Relaxed structures from a DFT study of a proton bound to O at the 180° domain wall on (010) in polar orthorhombic (Pca21) HfO2

They can include metastable forms and reference structures, such as a clean host or a free molecule. Learned potentials proposed many of the starting structures, and made any amorphous part.

The defect with the wall at one place (HHf56O112, charge +1), relaxed in r2SCAN+rVV10:
169
Lattice="5.0433 5.2312 0 -5.0433 5.2312 0 -0.0003 0.0004 35.0607" pbc="T T T"
O -1.246 1.356 0.229
O -3.768 6.474 0.231
O 1.275 6.474 0.231
O -1.246 6.588 0.229
Hf 0.048 2.79 1.167
Hf -2.473 5.043 1.169
Hf 2.57 5.043 1.168
Hf 0.049 8.021 1.167
O -3.121 3.273 2.109
O 1.922 3.273 2.109
O -0.599 4.563 2.109
O -0.599 9.794 2.109
O -0.599 1.944 2.888
O -3.119 5.895 2.888
O 1.924 5.895 2.888
O -0.598 7.176 2.888
Hf 0.056 0.174 3.848
Hf 0.056 5.405 3.848
Hf -2.465 7.668 3.85
Hf 2.578 7.668 3.85
O -1.208 3.856 4.788
O -3.729 3.989 4.787
O 1.314 3.989 4.787
O -1.208 9.088 4.787
O 1.312 1.374 5.22
O -1.209 6.472 5.22
O 3.834 6.472 5.22
O 1.312 6.605 5.22
Hf 0.054 2.793 6.163
Hf -2.468 5.056 6.165
Hf 2.575 5.056 6.165
Hf 0.054 8.024 6.163
O -3.126 3.286 7.12
O 1.917 3.285 7.12
O -0.603 4.566 7.119
O -0.603 9.797 7.119
O -0.613 1.956 7.898
O -3.133 5.898 7.898
O 1.91 5.898 7.898
O -0.612 7.188 7.898
Hf 0.033 0.187 8.845
Hf 0.033 5.418 8.845
Hf -2.488 7.671 8.846
Hf 2.555 7.671 8.846
O 1.257 3.872 9.777
O -1.265 3.988 9.776
O 3.778 3.988 9.776
O 1.257 9.103 9.777
O 1.284 1.376 10.233
O -1.237 6.485 10.235
O 3.806 6.485 10.234
O 1.284 6.607 10.233
Hf -0.018 2.805 11.142
Hf -2.539 5.059 11.144
Hf 2.504 5.059 11.144
Hf -0.018 8.036 11.143
O -1.89 3.293 12.114
O 3.153 3.294 12.115
O 0.63 4.574 12.115
O 0.63 9.805 12.114
O 0.611 1.962 12.889
O -1.913 5.907 12.891
O 3.131 5.908 12.889
O 0.61 7.193 12.89
Hf -0.05 0.192 13.823
Hf -0.05 5.419 13.825
Hf -2.573 7.683 13.825
Hf 2.472 7.684 13.825
O 1.219 3.865 14.797
O -1.302 4.007 14.798
O 3.74 4.008 14.797
O 1.219 9.103 14.796
O 1.204 1.249 15.224
O -1.315 1.397 15.218
O 1.205 6.482 15.22
O -1.316 6.629 15.22
Hf -2.57 5.075 16.146
Hf 2.471 5.076 16.143
Hf -0.052 8.041 16.135
Hf -0.05 2.802 16.151
O -1.895 3.318 17.145
O 0.623 4.566 17.137
O 3.157 3.324 17.152
O 0.632 9.791 17.153
O 0.612 1.957 17.901
O -1.912 5.932 17.884
O 3.132 5.926 17.878
O 0.607 7.192 17.88
Hf -0.07 0.186 18.834
Hf -0.062 5.441 18.817
Hf -2.577 7.694 18.831
Hf 2.433 7.689 18.818
O 1.205 3.889 19.781
O -1.324 4.024 19.794
O 3.722 4.024 19.84
O 1.202 9.105 19.832
O -1.35 1.41 20.208
O 1.182 6.479 20.235
O -1.333 6.641 20.232
O 1.18 1.269 20.267
Hf -0.096 2.842 21.033
Hf -2.58 5.08 21.182
Hf 2.452 5.079 21.187
Hf -0.066 8.039 21.175
O -1.889 3.313 22.161
O 3.156 3.321 22.198
O 0.602 4.527 22.16
O -4.407 4.6 22.191
O 0.55 2.01 22.917
O -1.912 5.941 22.903
O 3.144 5.911 22.903
O 0.606 7.178 22.9
H 0.233 2.742 23.477
Hf -0.073 0.096 23.924
Hf -0.046 5.414 23.875
Hf -2.464 7.676 23.93
Hf 2.457 7.67 23.868
O 1.196 3.791 24.797
O -1.309 3.996 24.815
O 3.732 3.988 24.868
O 1.201 9.041 24.857
O -1.291 1.385 25.23
O -3.808 6.434 25.193
O 1.229 6.431 25.237
O -1.272 6.606 25.267
Hf -2.56 5.046 26.225
Hf -0.049 2.764 26.25
Hf 2.468 5.057 26.252
Hf -0.022 7.995 26.269
O -1.874 3.284 27.183
O 0.646 4.533 27.177
O -1.873 8.516 27.189
O 0.653 9.769 27.191
O 0.674 1.904 27.909
O -1.849 5.907 27.908
O 3.196 5.913 27.908
O 0.683 7.132 27.924
Hf -0.016 0.153 28.928
Hf -0.021 5.382 28.927
Hf -2.538 7.658 28.921
Hf 2.508 7.664 28.93
O 1.232 3.83 29.844
O -1.289 3.985 29.849
O 3.755 3.986 29.847
O 1.234 9.062 29.849
O -1.271 1.364 30.267
O -3.794 6.453 30.268
O 1.25 6.453 30.27
O -1.271 6.593 30.266
Hf -0.022 2.779 31.248
Hf -2.546 5.042 31.25
Hf 2.498 5.041 31.247
Hf -0.025 8.009 31.247
O -1.886 3.267 32.178
O 0.634 4.554 32.177
O -1.888 8.497 32.177
O 0.633 9.786 32.178
O 0.656 1.934 32.952
O -1.867 5.889 32.952
O 3.176 5.889 32.951
O 0.655 7.166 32.953
Hf 0.002 0.17 33.928
Hf 0.003 5.401 33.928
Hf -2.519 7.657 33.929
Hf 2.524 7.657 33.929
O -1.219 3.854 34.835
O -3.74 3.977 34.834
O 1.303 3.977 34.833
O -1.219 9.085 34.835

The defect with the wall at one place (HHf56O112, charge +1), relaxed in r2SCAN+rVV10:
169
Lattice="5.0433 5.2312 0 -5.0433 5.2312 0 -0.0003 0.0004 35.0607" pbc="T T T"
O 1.179 1.242 0.225
O 1.179 6.473 0.225
O -1.344 6.595 0.226
O 3.7 6.595 0.227
Hf -0.041 2.79 1.136
Hf -2.563 5.044 1.134
Hf 2.48 5.044 1.135
Hf -0.042 8.021 1.136
O 1.833 3.275 2.106
O -0.691 4.556 2.106
O 4.353 4.556 2.107
O 1.832 8.507 2.107
O -0.668 1.943 2.883
O -3.192 5.887 2.881
O 1.852 5.887 2.882
O -0.668 7.172 2.882
Hf -0.007 0.166 3.817
Hf -0.01 5.396 3.817
Hf -2.531 7.657 3.815
Hf 2.513 7.661 3.817
O -1.278 3.842 4.79
O -3.799 3.984 4.789
O 1.243 3.977 4.788
O -1.278 9.072 4.789
O 1.258 1.369 5.217
O -1.266 6.452 5.21
O 3.779 6.451 5.212
O 1.257 6.598 5.212
Hf -0.011 2.774 6.138
Hf -2.531 5.047 6.143
Hf 2.514 5.039 6.127
Hf -0.008 8.004 6.135
O 1.83 3.289 7.145
O -0.686 4.531 7.137
O 4.349 4.525 7.144
O 1.84 8.514 7.129
O -0.669 1.917 7.876
O -3.192 5.893 7.893
O 1.855 5.888 7.872
O -0.67 7.155 7.87
Hf -0.004 0.155 8.822
Hf 0.029 5.391 8.809
Hf 2.524 7.639 8.809
Hf -2.511 7.663 8.826
O -1.257 3.825 9.786
O -3.785 3.96 9.772
O 1.261 3.975 9.823
O -1.258 9.056 9.832
O -1.231 6.439 10.2
O 3.795 6.439 10.223
O 1.281 6.602 10.227
O 1.283 1.348 10.259
Hf -2.485 5.007 11.024
Hf -0.001 2.769 11.174
Hf 2.528 5.042 11.167
Hf 0.011 8.001 11.18
O -3.185 3.322 12.152
O 1.825 3.25 12.183
O -0.693 4.535 12.153
O 4.35 4.528 12.19
O -0.67 1.908 12.895
O -3.131 5.839 12.909
O 1.855 5.902 12.892
O -0.683 7.169 12.894
H -2.817 5.108 13.471
Hf -0.117 0.173 13.922
Hf 0.005 5.411 13.859
Hf 2.508 7.666 13.866
Hf -2.508 7.753 13.916
O -1.273 3.854 14.806
O 1.261 4.039 14.849
O -3.778 4.058 14.789
O -1.27 9.093 14.86
O 1.227 1.415 15.185
O -1.291 6.464 15.222
O 1.233 6.649 15.229
O 3.734 6.475 15.259
Hf -0.021 2.804 16.217
Hf -2.533 5.085 16.242
Hf -0.007 8.023 16.244
Hf 2.483 5.085 16.261
O 1.808 3.312 17.183
O -0.708 4.565 17.174
O 4.335 4.564 17.182
O 1.816 8.547 17.169
O -0.732 1.943 17.9
O -3.256 5.946 17.9
O 1.779 5.949 17.915
O -0.735 7.167 17.9
Hf -0.044 0.192 18.913
Hf -0.047 5.417 18.922
Hf -2.566 7.696 18.919
Hf 2.483 7.698 18.919
O -1.292 3.864 19.841
O -3.814 4.019 19.835
O 1.228 4.019 19.841
O -1.293 9.095 19.839
O 1.212 1.396 20.259
O -1.311 6.485 20.258
O 3.732 6.487 20.257
O 1.211 6.628 20.261
Hf -0.035 2.808 21.241
Hf -2.559 5.071 21.239
Hf 2.486 5.072 21.239
Hf -0.036 8.04 21.239
O 1.828 3.295 22.17
O -0.695 4.583 22.169
O 4.349 4.584 22.169
O 1.827 8.526 22.169
O -0.715 1.96 22.944
O -3.237 5.915 22.944
O 1.807 5.915 22.944
O -0.714 7.191 22.943
Hf -0.063 0.192 23.921
Hf -0.063 5.423 23.92
Hf -2.584 7.68 23.92
Hf 2.459 7.68 23.92
O 1.158 3.873 24.825
O -1.362 3.996 24.826
O 3.681 3.996 24.826
O 1.158 9.104 24.825
O 1.187 1.375 25.283
O -1.335 6.493 25.281
O 3.708 6.493 25.282
O 1.187 6.607 25.283
Hf -0.108 2.806 26.221
Hf -2.63 5.059 26.219
Hf 2.413 5.059 26.219
Hf -0.108 8.037 26.221
O -1.983 3.286 27.161
O 3.06 3.286 27.161
O 0.54 4.576 27.162
O 0.54 9.807 27.161
O 0.537 1.955 27.941
O -1.983 5.905 27.94
O 3.06 5.905 27.94
O 0.537 7.186 27.941
Hf -0.116 0.182 28.902
Hf -0.116 5.413 28.902
Hf -2.638 7.675 28.901
Hf 2.406 7.675 28.901
O 1.148 3.861 29.84
O -1.373 3.993 29.84
O 3.67 3.993 29.84
O 1.148 9.092 29.84
O 1.15 1.244 30.272
O 1.15 6.476 30.272
O -1.372 6.609 30.272
O 3.671 6.609 30.272
Hf -0.113 2.793 31.217
Hf -2.635 5.056 31.216
Hf 2.408 5.056 31.216
Hf -0.113 8.025 31.217
O -1.978 3.283 32.172
O 3.065 3.283 32.172
O 0.545 4.564 32.172
O 0.545 9.795 32.172
O 0.551 1.952 32.951
O -1.969 5.893 32.951
O 3.074 5.893 32.951
O 0.552 7.183 32.951
Hf -0.093 0.179 33.899
Hf -0.093 5.41 33.899
Hf -2.615 7.663 33.897
Hf 2.429 7.662 33.897
O -1.316 3.861 34.828
O 1.205 3.978 34.83
O -1.316 9.092 34.829
O 1.205 9.208 34.83

The defect with the wall at one place (HHf56O112, charge +1), relaxed in r2SCAN+rVV10:
169
Lattice="5.0433 5.2312 0 -5.0433 5.2312 0 -0.0003 0.0004 35.0607" pbc="T T T"
O -1.261 1.366 0.229
O -3.783 6.479 0.23
O 1.26 6.479 0.23
O -1.261 6.597 0.229
Hf 0.035 2.797 1.153
Hf -2.486 5.051 1.155
Hf 2.557 5.051 1.154
Hf 0.035 8.028 1.153
O -3.135 3.282 2.109
O 1.908 3.282 2.109
O -0.613 4.569 2.108
O -0.612 9.8 2.108
O -0.606 1.954 2.888
O -3.127 5.899 2.888
O 1.916 5.899 2.888
O -0.606 7.186 2.888
Hf 0.047 0.182 3.835
Hf 0.047 5.413 3.834
Hf -2.474 7.674 3.836
Hf 2.569 7.674 3.836
O -1.222 3.865 4.787
O -3.743 3.995 4.787
O 1.3 3.995 4.787
O -1.222 9.096 4.787
O 1.305 1.381 5.219
O -1.216 6.479 5.22
O 3.827 6.479 5.22
O 1.305 6.613 5.22
Hf 0.043 2.8 6.148
Hf -2.479 5.064 6.151
Hf 2.564 5.064 6.151
Hf 0.043 8.03 6.15
O -3.138 3.295 7.119
O 1.906 3.295 7.119
O -0.615 4.571 7.119
O -0.615 9.802 7.119
O -0.617 1.966 7.897
O -3.139 5.903 7.899
O 1.906 5.902 7.899
O -0.618 7.196 7.899
Hf 0.027 0.196 8.83
Hf 0.028 5.424 8.832
Hf -2.497 7.676 8.832
Hf 2.55 7.679 8.833
O 1.251 3.877 9.776
O -1.27 3.992 9.777
O 3.772 3.993 9.774
O 1.251 9.115 9.776
O 1.279 1.385 10.238
O -1.242 6.49 10.234
O 3.802 6.489 10.232
O 1.279 6.62 10.232
Hf -0.025 2.809 11.137
Hf -2.545 5.066 11.132
Hf 2.496 5.067 11.129
Hf -0.027 8.048 11.12
O -1.902 3.299 12.112
O 3.149 3.305 12.119
O 0.615 4.584 12.104
O 0.623 9.809 12.12
O 0.597 1.97 12.905
O -1.928 5.917 12.889
O 3.117 5.91 12.883
O 0.592 7.207 12.885
Hf -0.064 0.189 13.82
Hf -0.057 5.444 13.803
Hf -2.571 7.69 13.817
Hf 2.439 7.684 13.804
O 1.212 3.894 14.761
O -1.317 4.017 14.773
O 3.728 4.018 14.819
O 1.209 9.111 14.811
O -1.34 1.404 15.198
O 1.191 6.482 15.223
O -1.323 6.636 15.22
O 1.19 1.273 15.255
Hf -0.088 2.843 16.014
Hf -2.573 5.078 16.165
Hf 2.46 5.078 16.17
Hf -0.058 8.04 16.157
O -1.883 3.313 17.143
O 0.607 4.529 17.14
O 3.16 3.319 17.179
O -4.403 4.6 17.172
O 0.553 2.013 17.901
O -1.91 5.939 17.887
O 3.146 5.91 17.887
O 0.609 7.179 17.884
H 0.239 2.745 18.46
Hf 2.46 7.67 18.85
Hf -0.071 0.096 18.906
Hf -0.043 5.414 18.858
Hf -2.461 7.676 18.913
O 1.198 3.791 19.78
O -1.306 3.996 19.799
O 1.203 9.041 19.84
O 3.734 3.988 19.851
O -1.289 1.385 20.212
O -3.806 6.434 20.175
O 1.231 6.43 20.219
O -1.27 6.606 20.249
Hf -0.048 2.764 21.233
Hf -2.559 5.045 21.208
Hf 2.469 5.056 21.234
Hf -0.02 7.995 21.252
O -1.871 3.285 22.168
O 0.648 4.531 22.161
O -1.87 8.517 22.175
O 0.657 9.768 22.175
O 0.676 1.901 22.889
O -1.848 5.908 22.888
O 3.196 5.913 22.888
O 0.684 7.129 22.905
Hf -0.019 0.151 23.91
Hf -0.025 5.38 23.909
Hf -2.542 7.659 23.904
Hf 2.504 7.664 23.913
O 1.226 3.825 24.833
O -1.295 3.989 24.838
O 3.749 3.99 24.837
O 1.228 9.056 24.838
O -1.274 1.37 25.246
O -3.798 6.446 25.247
O 1.247 6.446 25.249
O -1.274 6.599 25.245
Hf -0.024 2.774 26.234
Hf -2.548 5.045 26.236
Hf 2.496 5.044 26.234
Hf -0.026 8.005 26.234
O -1.866 3.282 27.184
O 0.654 4.538 27.183
O -1.868 8.512 27.183
O 0.654 9.769 27.184
O 0.669 1.915 27.918
O -1.854 5.908 27.918
O 3.189 5.908 27.917
O 0.667 7.146 27.918
Hf -0.019 0.161 28.914
Hf -0.018 5.392 28.914
Hf -2.54 7.665 28.915
Hf 2.503 7.665 28.914
O 1.236 3.84 29.847
O -1.286 3.989 29.847
O 3.757 3.989 29.847
O 1.236 9.071 29.847
O -1.278 1.369 30.269
O -3.8 6.461 30.269
O 1.244 6.46 30.27
O -1.277 6.6 30.27
Hf -0.027 2.785 31.233
Hf -2.548 5.048 31.234
Hf 2.495 5.048 31.235
Hf -0.027 8.016 31.233
O -1.891 3.275 32.177
O 3.152 3.275 32.177
O 0.629 4.561 32.176
O 0.629 9.792 32.177
O 0.642 1.944 32.952
O -1.88 5.894 32.953
O 3.163 5.894 32.953
O 0.642 7.176 32.953
Hf -0.009 0.178 33.914
Hf -0.009 5.409 33.914
Hf -2.531 7.664 33.916
Hf 2.512 7.664 33.916
O -1.234 3.863 34.834
O -3.755 3.982 34.833
O 1.288 3.982 34.833
O -1.234 9.094 34.834

The defect with the wall at one place (HHf56O112, charge +1), relaxed in r2SCAN+rVV10:
169
Lattice="5.0433 5.2312 0 -5.0433 5.2312 0 -0.0003 0.0004 35.0607" pbc="T T T"
O -1.263 1.365 0.228
O -3.786 6.48 0.23
O 1.257 6.48 0.23
O -1.263 6.596 0.228
Hf 0.031 2.796 1.153
Hf -2.491 5.052 1.155
Hf 2.552 5.052 1.155
Hf 0.031 8.027 1.153
O -3.144 3.285 2.11
O 1.9 3.284 2.11
O -0.621 4.568 2.11
O -0.62 9.799 2.11
O -0.615 1.955 2.886
O -3.135 5.901 2.887
O 1.908 5.901 2.887
O -0.615 7.186 2.886
Hf 0.04 0.183 3.834
Hf 0.04 5.414 3.834
Hf -2.481 7.677 3.836
Hf 2.562 7.676 3.836
O -1.23 3.863 4.793
O -3.751 4.001 4.793
O 1.292 4.001 4.793
O -1.23 9.094 4.793
O 1.297 1.39 5.216
O -1.225 6.474 5.217
O 3.819 6.475 5.217
O 1.296 6.622 5.216
Hf 0.031 2.799 6.153
Hf -2.492 5.07 6.154
Hf 2.551 5.07 6.155
Hf 0.03 8.03 6.154
O -3.176 3.314 7.143
O 1.868 3.313 7.142
O -0.654 4.558 7.143
O 4.391 4.559 7.142
O -0.647 1.952 7.882
O -3.168 5.924 7.882
O 1.876 5.923 7.882
O -0.648 7.183 7.881
Hf 0.028 0.192 8.834
Hf 0.027 5.421 8.834
Hf -2.495 7.687 8.835
Hf 2.551 7.689 8.835
O -1.243 3.869 9.81
O -3.763 4.014 9.808
O 1.279 4.01 9.805
O -1.242 9.102 9.805
O 1.294 1.397 10.232
O -1.228 6.486 10.231
O 3.816 6.484 10.233
O 1.293 6.631 10.227
Hf 0.027 8.043 11.147
Hf 0.028 2.807 11.161
Hf -2.494 5.078 11.158
Hf 2.546 5.074 11.15
O -3.163 3.315 12.139
O 1.894 3.305 12.134
O -0.631 4.582 12.133
O 4.405 4.58 12.143
O -0.63 1.977 12.923
O -3.151 5.913 12.924
O 1.879 5.921 12.897
O -0.631 7.217 12.911
Hf 0.016 0.19 13.843
Hf 0.013 5.452 13.828
Hf -2.499 7.688 13.841
Hf 2.515 7.675 13.833
O 1.239 3.903 14.759
O -1.291 4.006 14.768
O 3.761 3.996 14.814
O 1.241 9.119 14.81
O 3.782 6.489 15.236
O 1.27 1.407 15.277
O -1.249 6.496 15.251
O 1.268 6.616 15.252
Hf -0.067 2.848 16.017
Hf -2.547 5.07 16.169
Hf 2.489 5.064 16.174
Hf -0.03 8.044 16.161
O -1.888 3.293 17.13
O 0.605 4.539 17.128
O 3.162 3.301 17.166
O -4.408 4.616 17.156
O 0.545 2.016 17.913
O -1.918 5.923 17.909
O 3.132 5.892 17.911
O 0.598 7.189 17.906
H 0.229 2.741 18.479
Hf -0.061 0.095 18.909
Hf -0.033 5.415 18.861
Hf -2.453 7.67 18.913
Hf 2.468 7.662 18.856
O 1.211 3.793 19.778
O -1.294 3.985 19.794
O 3.747 3.979 19.848
O 1.216 9.045 19.837
O -1.276 1.378 20.219
O -3.795 6.436 20.179
O 1.243 6.432 20.227
O -1.26 6.599 20.255
Hf -0.035 2.762 21.234
Hf -2.546 5.042 21.207
Hf 2.482 5.052 21.234
Hf -0.009 7.994 21.252
O -1.861 3.281 22.166
O 0.659 4.53 22.16
O -1.86 8.513 22.173
O 0.667 9.766 22.174
O 0.683 1.9 22.891
O -1.842 5.904 22.89
O 3.203 5.91 22.89
O 0.689 7.129 22.907
Hf -0.009 0.149 23.91
Hf -0.015 5.378 23.909
Hf -2.532 7.655 23.904
Hf 2.514 7.662 23.912
O 1.236 3.823 24.832
O -1.285 3.986 24.837
O 3.759 3.987 24.835
O 1.238 9.055 24.837
O -1.265 1.368 25.245
O -3.788 6.444 25.247
O 1.256 6.444 25.249
O -1.265 6.596 25.245
Hf -0.015 2.772 26.233
Hf -2.539 5.042 26.236
Hf 2.505 5.041 26.233
Hf -0.017 8.002 26.233
O -1.858 3.279 27.183
O 0.662 4.536 27.182
O -1.859 8.509 27.182
O 0.662 9.767 27.183
O 0.676 1.912 27.917
O -1.847 5.906 27.917
O 3.196 5.906 27.915
O 0.675 7.144 27.918
Hf -0.012 0.159 28.913
Hf -0.012 5.39 28.913
Hf -2.534 7.663 28.914
Hf 2.509 7.663 28.913
O 1.241 3.837 29.846
O -1.281 3.987 29.846
O 3.762 3.987 29.846
O 1.241 9.069 29.846
O -1.272 1.367 30.268
O -3.795 6.459 30.269
O 1.249 6.459 30.269
O -1.272 6.598 30.269
Hf -0.023 2.784 31.232
Hf -2.544 5.046 31.233
Hf 2.499 5.046 31.234
Hf -0.023 8.015 31.232
O -1.889 3.273 32.176
O 3.155 3.273 32.176
O 0.632 4.56 32.175
O 0.631 9.791 32.176
O 0.643 1.943 32.952
O -1.88 5.893 32.952
O 3.164 5.893 32.952
O 0.643 7.174 32.952
Hf -0.01 0.176 33.913
Hf -0.01 5.408 33.913
Hf -2.532 7.664 33.915
Hf 2.511 7.664 33.915
O -1.237 3.863 34.834
O -3.758 3.981 34.833
O 1.286 3.981 34.833
O -1.237 9.094 34.835

The defect with the wall at one place (HHf56O112, charge +1), relaxed in r2SCAN+rVV10:
169
Lattice="5.0433 5.2312 0 -5.0433 5.2312 0 -0.0003 0.0004 35.0607" pbc="T T T"
O 1.187 1.252 0.225
O 1.187 6.484 0.225
O -1.336 6.601 0.226
O 3.707 6.601 0.226
Hf -2.56 5.052 1.15
Hf 2.484 5.052 1.149
Hf -0.038 2.798 1.151
Hf -0.038 8.029 1.151
O 1.835 3.281 2.106
O -0.688 4.566 2.107
O 4.355 4.566 2.107
O 1.835 8.513 2.106
O -0.676 1.948 2.883
O -3.198 5.896 2.883
O 1.845 5.896 2.882
O -0.676 7.179 2.883
Hf -0.019 0.174 3.832
Hf -0.019 5.405 3.832
Hf -2.541 7.668 3.83
Hf 2.502 7.668 3.83
O -1.286 3.849 4.79
O -3.808 3.989 4.79
O 1.235 3.989 4.79
O -1.286 9.081 4.79
O 1.241 1.377 5.213
O -1.282 6.461 5.212
O 3.762 6.461 5.213
O 1.241 6.608 5.213
Hf -2.546 5.052 6.149
Hf -0.024 2.782 6.151
Hf 2.498 5.053 6.151
Hf -0.025 8.013 6.152
O 1.816 3.294 7.141
O -0.709 4.537 7.141
O 4.336 4.538 7.141
O 1.814 8.526 7.141
O -0.695 1.928 7.878
O -3.218 5.903 7.876
O 1.826 5.902 7.878
O -0.695 7.157 7.877
Hf -0.014 0.163 8.831
Hf -0.017 5.393 8.832
Hf -2.538 7.661 8.83
Hf 2.506 7.665 8.831
O -1.284 3.836 9.811
O -3.806 3.99 9.81
O 1.238 3.983 9.808
O -1.284 9.065 9.809
O 1.253 1.373 10.229
O -1.271 6.447 10.222
O 3.774 6.447 10.224
O 1.252 6.602 10.224
Hf 2.507 5.04 11.145
Hf -0.018 2.772 11.157
Hf -2.538 5.047 11.161
Hf -0.016 8.003 11.153
O 1.829 8.514 12.147
O 1.82 3.288 12.162
O -0.696 4.531 12.154
O 4.339 4.524 12.162
O -0.685 1.916 12.892
O -3.21 5.893 12.909
O 1.839 5.888 12.888
O -0.687 7.153 12.887
Hf -0.022 0.157 13.84
Hf 0.011 5.391 13.829
Hf 2.505 7.637 13.828
Hf -2.529 7.661 13.843
O -1.276 3.828 14.795
O -3.806 3.954 14.783
O 1.242 3.97 14.836
O -1.279 9.059 14.843
O -1.252 6.445 15.22
O 3.775 6.445 15.243
O 1.261 6.594 15.247
O 1.261 1.341 15.279
Hf -2.504 5.003 16.036
Hf -0.018 2.772 16.19
Hf 2.511 5.037 16.181
Hf -0.009 8.004 16.192
O -3.18 3.301 17.144
O -0.682 4.552 17.142
O 1.835 3.23 17.177
O 4.361 4.547 17.179
O -0.679 1.932 17.932
O -3.13 5.807 17.948
O 1.844 5.879 17.928
O -0.691 7.188 17.931
H -2.751 5.091 18.489
Hf -0.147 0.179 18.932
Hf -0.041 5.423 18.873
Hf -2.555 7.748 18.938
Hf 2.454 7.654 18.883
O 1.144 3.882 19.831
O -1.401 4.024 19.767
O 3.651 4.01 19.839
O 1.142 9.116 19.777
O 1.18 1.373 20.208
O -1.34 6.5 20.258
O 3.687 6.502 20.283
O 1.181 6.614 20.258
Hf -0.12 2.809 21.207
Hf -2.638 5.075 21.236
Hf -0.105 8.033 21.221
Hf 2.38 5.078 21.253
O -1.987 3.298 22.136
O 0.536 9.817 22.137
O 3.058 3.296 22.152
O 0.52 4.583 22.156
O 0.55 1.952 22.893
O -1.977 5.923 22.924
O 3.059 5.924 22.933
O 0.549 7.188 22.916
Hf -0.117 0.19 23.904
Hf -0.118 5.423 23.916
Hf -2.639 7.693 23.906
Hf 2.406 7.696 23.908
O 1.135 3.866 24.827
O -1.385 4.015 24.829
O 3.66 4.015 24.829
O 1.136 9.1 24.825
O 1.152 1.252 25.243
O 3.679 6.631 25.249
O 1.157 6.487 25.251
O -1.368 6.63 25.252
Hf -0.114 2.804 26.231
Hf -2.638 5.075 26.229
Hf 2.409 5.074 26.228
Hf -0.114 8.038 26.23
O -1.959 3.31 27.177
O 3.085 3.31 27.177
O 0.565 4.569 27.176
O 0.565 9.8 27.176
O 0.579 1.942 27.915
O -1.943 5.931 27.915
O 3.101 5.932 27.914
O 0.576 7.175 27.917
Hf -0.103 0.185 28.912
Hf -0.103 5.416 28.91
Hf -2.624 7.687 28.91
Hf 2.418 7.687 28.91
O 1.153 3.861 29.842
O -1.368 4.008 29.842
O 3.675 4.008 29.843
O 1.153 9.092 29.842
O 1.161 1.249 30.266
O 1.162 6.48 30.265
O -1.36 6.619 30.266
O 3.683 6.619 30.265
Hf -0.107 2.802 31.231
Hf -2.629 5.064 31.229
Hf 2.414 5.064 31.229
Hf -0.107 8.033 31.231
O -1.972 3.289 32.172
O 3.071 3.289 32.172
O 0.551 4.574 32.172
O 0.551 9.805 32.173
O 0.564 1.956 32.949
O -1.956 5.904 32.949
O 3.087 5.905 32.948
O 0.564 7.187 32.949
Hf -0.085 0.186 33.912
Hf -0.085 5.417 33.912
Hf -2.607 7.672 33.91
Hf 2.437 7.672 33.91
O -1.308 3.868 34.829
O -3.83 3.987 34.831
O 1.213 3.987 34.83
O -1.308 9.099 34.829
